Relaxed surfaces of CaGa2Se4 (C2/m)

Miller indices refer to the conventional cell with roughly a = 14.1 Å, b = 4.0 Å, c = 6.9 Å, beta = 92.0°. A slab's termination, or an adsorbate's site, needn't be the most stable one. Unless it was free, the lattice is the bulk crystal's, which may come from another functional.

A (100) slab (2 Ca, 4 Ga and 8 Se atoms), relaxed in r2SCAN+rVV10:
14
Lattice="3.9259 0 0 0 6.7723 0 0 0 27.1818" pbc="T T F"
Se 0 1.61 7.509
Ga 1.963 0.755 8.628
Se 1.963 5.133 8.998
Ca 0 3.303 9.987
Se 1.963 1.485 10.998
Ga 1.963 5.871 11.371
Se 0 4.99 12.479
Se 1.963 1.363 14.703
Ga 0 0.482 15.81
Se 0 4.868 16.183
Ca 1.963 3.05 17.195
Se 0 1.22 18.184
Ga 0 5.598 18.554
Se 1.963 4.743 19.673
